Relaxed structures: P-4m2 CdZnTe2(100) [zincblende (110)] on Fddd RuAl2(111)

3 cells of CdZnTe2(100) on 4 of RuAl2(111), with [010] along [1-10]; the film is strained by +4.4% and +0.9% in the plane and −1.5% along its normal. The learned potential PET-MAD placed the film on the substrate, for up to three pairs of terminations. DFT then relaxed up to 6 Å on each side of the interface, with the rest of the substrate held and the rest of the film rigid, and the same atoms of each slab alone.

The interface (96 Al, 15 Cd, 48 Ru, 30 Te and 15 Zn atoms), relaxed in r2SCAN+rVV10:
204
Lattice="4.6229 0 0 0.1541 19.3217 0 0 0 56" pbc="T T F"
Al 2.683 2.941 6.684
Al 3.878 7.772 6.684
Al 0.449 12.602 6.684
Al 1.643 17.433 6.684
Al 3.994 0.2 7.305
Al 0.566 5.03 7.305
Al 1.76 9.86 7.305
Al 2.954 14.691 7.305
Ru 0.337 2.543 7.733
Ru 1.531 7.374 7.733
Ru 2.726 12.204 7.733
Ru 3.92 17.035 7.733
Ru 2.678 4.467 8.703
Ru 3.872 9.298 8.703
Ru 0.443 14.128 8.703
Ru 1.637 18.958 8.703
Al 2.66 1.862 8.954
Al 3.854 6.693 8.954
Al 0.426 11.523 8.954
Al 1.62 16.354 8.954
Al 0.331 3.951 9.808
Al 1.525 8.782 9.808
Al 2.72 13.612 9.808
Al 3.914 18.442 9.808
Al 0.369 1.378 10.178
Al 1.563 6.208 10.178
Al 2.757 11.038 10.178
Al 3.952 15.869 10.178
Al 2.672 3.358 11.079
Al 3.866 8.188 11.079
Al 0.437 13.019 11.079
Al 1.631 17.849 11.079
Ru 2.622 0.806 11.415
Ru 3.817 5.637 11.415
Ru 0.388 10.467 11.415
Ru 1.582 15.298 11.415
Ru 0.308 2.799 12.309
Ru 1.502 7.629 12.309
Ru 2.697 12.46 12.309
Ru 3.891 17.29 12.309
Al 0.254 0.249 12.6
Al 1.448 5.08 12.6
Al 2.642 9.91 12.6
Al 3.837 14.741 12.6
Al 2.565 2.241 13.518
Al 3.759 7.071 13.518
Al 0.331 11.902 13.518
Al 1.525 16.732 13.518
Al 3.791 4.5 13.856
Al 0.363 9.331 13.856
Al 1.557 14.161 13.856
Al 2.751 18.992 13.856
Al 0.285 1.661 14.774
Al 1.48 6.492 14.774
Al 2.674 11.322 14.774
Al 3.868 16.153 14.774
Ru 1.425 3.942 15.065
Ru 2.62 8.773 15.065
Ru 3.814 13.603 15.065
Ru 0.385 18.434 15.065
Ru 2.543 1.103 15.984
Ru 3.737 5.934 15.984
Ru 0.308 10.764 15.984
Ru 1.502 15.595 15.984
Al 3.682 3.385 16.275
Al 0.254 8.215 16.275
Al 1.448 13.045 16.275
Al 2.642 17.876 16.275
Al 0.177 0.545 17.193
Al 1.371 5.376 17.193
Al 2.565 10.206 17.193
Al 3.759 15.037 17.193
Al 1.403 2.805 17.53
Al 2.597 7.636 17.53
Al 3.791 12.466 17.53
Al 0.363 17.296 17.53
Al 3.714 4.796 18.449
Al 0.285 9.627 18.449
Al 1.48 14.457 18.449
Al 2.674 19.288 18.449
Ru 3.66 2.247 18.74
Ru 0.231 7.077 18.74
Ru 1.425 11.908 18.74
Ru 2.62 16.738 18.74
Ru 1.348 4.239 19.659
Ru 2.543 9.069 19.659
Ru 3.737 13.899 19.659
Ru 0.308 18.73 19.659
Al 1.294 1.689 19.95
Al 2.488 6.519 19.95
Al 3.682 11.35 19.95
Al 0.254 16.18 19.95
Al 3.605 3.68 20.868
Al 0.177 8.511 20.868
Al 1.371 13.341 20.868
Al 2.565 18.172 20.868
Al 3.637 1.11 21.205
Al 0.208 5.94 21.205
Al 1.403 10.771 21.205
Al 2.597 15.601 21.205
Al 1.326 3.101 22.124
Al 2.52 7.931 22.124
Al 3.714 12.762 22.124
Al 0.285 17.592 22.124
Ru 1.271 0.552 22.415
Ru 2.466 5.382 22.415
Ru 3.66 10.213 22.415
Ru 0.231 15.043 22.415
Ru 3.591 2.533 23.321
Ru 0.158 7.373 23.298
Ru 1.347 12.212 23.312
Ru 2.54 17.044 23.354
Al 0.105 4.83 23.624
Al 1.297 9.681 23.647
Al 2.487 14.484 23.636
Al 3.683 19.318 23.633
Al 1.232 1.982 24.543
Al 2.413 6.806 24.521
Al 3.574 11.616 24.551
Al 0.153 16.465 24.57
Al 2.457 4.234 24.85
Al 3.634 9.054 24.857
Al 0.196 13.856 24.889
Al 1.401 18.745 24.896
Al 0.136 6.316 25.742
Al 3.571 1.47 25.794
Al 2.485 15.916 25.823
Al 1.281 11.1 25.875
Ru 0.115 3.729 26.012
Ru 1.288 8.538 25.969
Ru 2.474 13.38 26.013
Ru 3.652 18.189 26.175
Ru 1.258 0.888 26.956
Ru 2.455 5.637 26.981
Ru 3.575 10.468 27.009
Ru 0.167 15.332 26.995
Al 2.261 3.187 27.292
Al 3.45 7.992 27.333
Al 1.266 17.677 27.317
Al 4.628 12.781 27.424
Al 0.129 5.21 28.02
Al 3.382 0.405 28.144
Al 2.408 14.59 28.137
Al 1.107 9.634 28.161
Zn 3.643 16.918 28.628
Zn 3.096 11.151 29.342
Zn 2.494 6.049 29.468
Te 0.731 0.703 29.773
Te 1.103 13.314 30.016
Te 0.554 7.777 30.087
Te 3.192 17.136 31.443
Cd 0.663 2.806 31.689
Te 2.982 4.489 31.675
Cd 0.865 15.565 31.798
Te 3.29 10.851 32.018
Cd 0.994 9.325 32.382
Zn 3.191 18.741 33.829
Te 0.721 0.894 33.862
Zn 3.063 5.838 33.95
Te 0.845 13.82 34.019
Te 0.771 7.191 34.136
Zn 3.147 12.472 34.078
Cd 0.761 2.692 36.153
Te 3.077 4.37 36.155
Cd 0.813 9.133 36.153
Te 3.129 10.811 36.155
Cd 0.864 15.573 36.153
Te 3.18 17.251 36.155
Te 0.735 0.889 38.336
Zn 3.094 5.899 38.337
Te 0.786 7.329 38.336
Zn 3.145 12.339 38.337
Te 0.838 13.77 38.336
Zn 3.196 18.78 38.337
Cd 0.761 2.692 40.517
Te 3.077 4.37 40.519
Cd 0.813 9.133 40.517
Te 3.129 10.811 40.519
Cd 0.864 15.573 40.517
Te 3.18 17.251 40.519
Te 0.735 0.889 42.7
Zn 3.094 5.899 42.701
Te 0.786 7.329 42.7
Zn 3.145 12.339 42.701
Te 0.838 13.77 42.7
Zn 3.196 18.78 42.701
Cd 0.761 2.692 44.881
Te 3.077 4.37 44.883
Cd 0.813 9.133 44.881
Te 3.129 10.811 44.883
Cd 0.864 15.573 44.881
Te 3.18 17.251 44.883
Te 0.727 0.881 47.074
Zn 3.087 5.885 47.102
Te 0.779 7.321 47.074
Zn 3.138 12.325 47.102
Te 0.83 13.762 47.074
Zn 3.19 18.766 47.102
Cd 0.762 3.16 48.663
Cd 0.813 9.601 48.663
Cd 0.865 16.041 48.663
Te 3.074 4.536 49.347
Te 3.125 10.976 49.347
Te 3.176 17.417 49.347

The strained slab of P-4m2 CdZnTe2(100) [zincblende (110)] alone (15 Cd, 30 Te and 15 Zn atoms), relaxed in r2SCAN+rVV10:
60
Lattice="4.6229 0 0 0.1541 19.3217 0 0 0 33.6" pbc="T T F"
Te 0.71 0.936 6.84
Te 0.761 7.376 6.84
Te 0.812 13.816 6.84
Zn 3.07 6.308 7.595
Zn 3.121 12.748 7.594
Zn 3.173 19.19 7.595
Cd 0.738 2.626 9.102
Cd 0.79 9.066 9.103
Cd 0.842 15.507 9.102
Te 3.052 4.3 9.266
Te 3.104 10.739 9.265
Te 3.156 17.18 9.265
Te 0.706 0.86 11.362
Zn 3.066 5.869 11.424
Te 0.759 7.3 11.362
Zn 3.117 12.309 11.424
Te 0.811 13.741 11.361
Zn 3.168 18.75 11.425
Cd 0.738 2.637 13.567
Te 3.054 4.315 13.568
Cd 0.79 9.078 13.567
Te 3.106 10.755 13.568
Cd 0.841 15.518 13.567
Te 3.157 17.196 13.568
Te 0.712 0.834 15.75
Zn 3.07 5.844 15.751
Te 0.763 7.274 15.75
Zn 3.122 12.284 15.751
Te 0.815 13.715 15.75
Zn 3.173 18.725 15.751
Cd 0.738 2.637 17.931
Te 3.054 4.315 17.932
Cd 0.79 9.078 17.931
Te 3.106 10.755 17.932
Cd 0.841 15.518 17.931
Te 3.157 17.196 17.932
Te 0.712 0.834 20.114
Zn 3.07 5.844 20.115
Te 0.763 7.274 20.114
Zn 3.122 12.284 20.115
Te 0.815 13.715 20.114
Zn 3.173 18.725 20.115
Cd 0.738 2.637 22.295
Te 3.054 4.315 22.297
Cd 0.79 9.078 22.295
Te 3.106 10.755 22.297
Cd 0.841 15.518 22.295
Te 3.157 17.196 22.297
Te 0.704 0.825 24.487
Zn 3.064 5.83 24.515
Te 0.756 7.266 24.487
Zn 3.115 12.27 24.515
Te 0.807 13.706 24.487
Zn 3.166 18.711 24.515
Cd 0.739 3.105 26.077
Cd 0.79 9.545 26.077
Cd 0.841 15.986 26.077
Te 3.05 4.481 26.761
Te 3.102 10.921 26.761
Te 3.153 17.362 26.761

The interface (96 Al, 15 Cd, 48 Ru, 30 Te and 15 Zn atoms), relaxed in r2SCAN+rVV10:
204
Lattice="4.6229 0 0 0.1541 19.3217 0 0 0 57.6" pbc="T T F"
Al 2.683 2.941 7.299
Al 3.878 7.772 7.299
Al 0.449 12.602 7.299
Al 1.643 17.433 7.299
Al 3.994 0.2 7.92
Al 0.566 5.03 7.92
Al 1.76 9.86 7.92
Al 2.954 14.691 7.92
Ru 0.337 2.543 8.348
Ru 1.531 7.374 8.348
Ru 2.726 12.204 8.348
Ru 3.92 17.035 8.348
Ru 2.678 4.467 9.318
Ru 3.872 9.298 9.318
Ru 0.443 14.128 9.318
Ru 1.637 18.958 9.318
Al 2.66 1.862 9.569
Al 3.854 6.693 9.569
Al 0.426 11.523 9.569
Al 1.62 16.354 9.569
Al 0.331 3.951 10.423
Al 1.525 8.782 10.423
Al 2.72 13.612 10.423
Al 3.914 18.442 10.423
Al 0.369 1.378 10.793
Al 1.563 6.208 10.793
Al 2.757 11.038 10.793
Al 3.952 15.869 10.793
Al 2.672 3.358 11.694
Al 3.866 8.188 11.694
Al 0.437 13.019 11.694
Al 1.631 17.849 11.694
Ru 2.622 0.806 12.03
Ru 3.817 5.637 12.03
Ru 0.388 10.467 12.03
Ru 1.582 15.298 12.03
Ru 0.308 2.799 12.924
Ru 1.502 7.629 12.924
Ru 2.697 12.46 12.924
Ru 3.891 17.29 12.924
Al 0.254 0.249 13.215
Al 1.448 5.08 13.215
Al 2.642 9.91 13.215
Al 3.837 14.741 13.215
Al 2.565 2.241 14.134
Al 3.759 7.071 14.134
Al 0.331 11.902 14.134
Al 1.525 16.732 14.134
Al 3.791 4.5 14.471
Al 0.363 9.331 14.471
Al 1.557 14.161 14.471
Al 2.751 18.992 14.471
Al 0.285 1.661 15.389
Al 1.48 6.492 15.389
Al 2.674 11.322 15.389
Al 3.868 16.153 15.389
Ru 1.425 3.942 15.68
Ru 2.62 8.773 15.68
Ru 3.814 13.603 15.68
Ru 0.385 18.434 15.68
Ru 2.543 1.103 16.599
Ru 3.737 5.934 16.599
Ru 0.308 10.764 16.599
Ru 1.502 15.595 16.599
Al 3.682 3.385 16.89
Al 0.254 8.215 16.89
Al 1.448 13.045 16.89
Al 2.642 17.876 16.89
Al 0.177 0.545 17.808
Al 1.371 5.376 17.808
Al 2.565 10.206 17.808
Al 3.759 15.037 17.808
Al 1.403 2.805 18.145
Al 2.597 7.636 18.145
Al 3.791 12.466 18.145
Al 0.363 17.296 18.145
Al 3.714 4.796 19.064
Al 0.285 9.627 19.064
Al 1.48 14.457 19.064
Al 2.674 19.288 19.064
Ru 3.66 2.247 19.355
Ru 0.231 7.077 19.355
Ru 1.425 11.908 19.355
Ru 2.62 16.738 19.355
Ru 1.348 4.239 20.274
Ru 2.543 9.069 20.274
Ru 3.737 13.899 20.274
Ru 0.308 18.73 20.274
Al 1.294 1.689 20.565
Al 2.488 6.519 20.565
Al 3.682 11.35 20.565
Al 0.254 16.18 20.565
Al 3.605 3.68 21.483
Al 0.177 8.511 21.483
Al 1.371 13.341 21.483
Al 2.565 18.172 21.483
Al 3.637 1.11 21.82
Al 0.208 5.94 21.82
Al 1.403 10.771 21.82
Al 2.597 15.601 21.82
Al 1.326 3.101 22.739
Al 2.52 7.931 22.739
Al 3.714 12.762 22.739
Al 0.285 17.592 22.739
Ru 1.271 0.552 23.03
Ru 2.466 5.382 23.03
Ru 3.66 10.213 23.03
Ru 0.231 15.043 23.03
Ru 3.592 2.535 23.934
Ru 0.164 7.372 23.916
Ru 1.349 12.209 23.929
Ru 2.541 17.041 23.949
Al 0.106 4.824 24.238
Al 1.302 9.683 24.268
Al 2.484 14.487 24.252
Al 3.683 19.314 24.256
Al 2.433 6.804 25.141
Al 1.233 1.977 25.159
Al 3.582 11.621 25.177
Al 0.155 16.469 25.18
Al 2.464 4.226 25.473
Al 3.642 9.063 25.474
Al 0.19 13.866 25.493
Al 1.399 18.741 25.498
Al 3.57 1.461 26.415
Al 0.163 6.304 26.356
Al 2.483 15.918 26.445
Al 1.294 11.093 26.514
Ru 0.126 3.709 26.632
Ru 1.297 8.526 26.597
Ru 2.458 13.371 26.639
Ru 3.654 18.212 26.729
Ru 1.253 0.872 27.604
Ru 2.489 5.627 27.58
Ru 3.61 10.457 27.628
Ru 0.148 15.336 27.588
Al 2.27 3.174 27.922
Al 3.458 7.983 27.916
Al 1.257 17.663 27.891
Al 4.621 12.815 28.013
Al 0.195 5.181 28.619
Al 3.393 0.334 28.747
Al 1.146 9.604 28.798
Al 2.293 14.559 28.779
Cd 3.99 16.627 29.828
Cd 3.259 11.143 30.208
Cd 2.726 5.92 30.33
Te 0.706 0.466 30.482
Te 0.653 7.748 30.853
Te 1.229 13.3 30.878
Te 3.042 3.856 32.388
Zn 0.717 2.373 32.466
Te 3.302 16.606 32.58
Zn 0.992 15.183 32.746
Te 3.215 10.296 32.918
Zn 0.894 8.963 33.144
Cd 3.153 5.486 34.735
Te 0.804 0.902 34.751
Cd 3.28 18.51 34.777
Te 0.853 7.143 35.001
Cd 3.215 12.178 34.956
Te 0.912 13.755 34.952
Zn 0.819 2.4 37.033
Te 3.135 3.831 37.033
Zn 0.871 8.841 37.033
Te 3.186 10.271 37.033
Zn 0.922 15.281 37.033
Te 3.238 16.712 37.033
Te 0.803 0.871 39.215
Cd 3.161 5.634 39.214
Te 0.854 7.312 39.215
Cd 3.213 12.075 39.214
Te 0.906 13.753 39.215
Cd 3.264 18.515 39.214
Zn 0.819 2.4 41.397
Te 3.135 3.831 41.397
Zn 0.871 8.841 41.397
Te 3.186 10.271 41.397
Zn 0.922 15.281 41.397
Te 3.238 16.712 41.397
Te 0.803 0.871 43.579
Cd 3.161 5.634 43.578
Te 0.854 7.312 43.579
Cd 3.213 12.075 43.578
Te 0.906 13.753 43.579
Cd 3.264 18.515 43.578
Zn 0.819 2.4 45.762
Te 3.135 3.831 45.761
Zn 0.871 8.841 45.762
Te 3.186 10.271 45.761
Zn 0.922 15.281 45.762
Te 3.238 16.712 45.761
Te 0.806 0.822 47.899
Te 0.857 7.262 47.899
Te 0.909 13.703 47.899
Cd 3.166 5.582 48.024
Cd 3.217 12.023 48.024
Cd 3.269 18.463 48.024
Zn 0.821 2.842 49.562
Zn 0.872 9.282 49.562
Zn 0.924 15.723 49.562
Te 3.135 3.92 50.306
Te 3.186 10.36 50.306
Te 3.238 16.801 50.306

The strained slab of P-4m2 CdZnTe2(100) [zincblende (110)] alone (15 Cd, 30 Te and 15 Zn atoms), relaxed in r2SCAN+rVV10:
60
Lattice="4.6229 0 0 0.1541 19.3217 0 0 0 33.6" pbc="T T F"
Te 0.795 0.958 6.848
Te 0.847 7.395 6.846
Te 0.888 13.839 6.845
Cd 3.157 6.025 7.534
Cd 3.198 12.467 7.535
Cd 3.261 18.91 7.537
Zn 0.808 2.32 9.082
Te 3.123 3.749 9.13
Zn 0.859 8.758 9.081
Te 3.173 10.191 9.129
Zn 0.9 15.202 9.082
Te 3.215 16.631 9.128
Te 0.793 0.795 11.293
Cd 3.155 5.553 11.335
Te 0.845 7.235 11.295
Cd 3.209 11.995 11.335
Te 0.897 13.677 11.294
Cd 3.258 18.435 11.335
Zn 0.805 2.303 13.483
Te 3.121 3.734 13.482
Zn 0.856 8.744 13.483
Te 3.172 10.174 13.482
Zn 0.907 15.184 13.483
Te 3.223 16.615 13.482
Te 0.789 0.774 15.664
Cd 3.147 5.537 15.663
Te 0.84 7.215 15.664
Cd 3.198 11.978 15.663
Te 0.891 13.656 15.664
Cd 3.25 18.418 15.663
Zn 0.805 2.303 17.847
Te 3.121 3.734 17.846
Zn 0.856 8.744 17.847
Te 3.172 10.174 17.846
Zn 0.907 15.184 17.847
Te 3.223 16.615 17.846
Te 0.789 0.774 20.028
Cd 3.147 5.537 20.027
Te 0.84 7.215 20.028
Cd 3.198 11.978 20.027
Te 0.891 13.656 20.028
Cd 3.25 18.418 20.027
Zn 0.805 2.303 22.211
Te 3.121 3.734 22.21
Zn 0.856 8.744 22.211
Te 3.172 10.174 22.21
Zn 0.907 15.184 22.211
Te 3.223 16.615 22.21
Te 0.791 0.725 24.348
Te 0.843 7.165 24.348
Te 0.894 13.606 24.348
Cd 3.152 5.485 24.474
Cd 3.203 11.926 24.474
Cd 3.254 18.366 24.474
Zn 0.806 2.745 26.011
Zn 0.858 9.185 26.011
Zn 0.909 15.626 26.011
Te 3.12 3.822 26.755
Te 3.172 10.263 26.755
Te 3.223 16.703 26.755
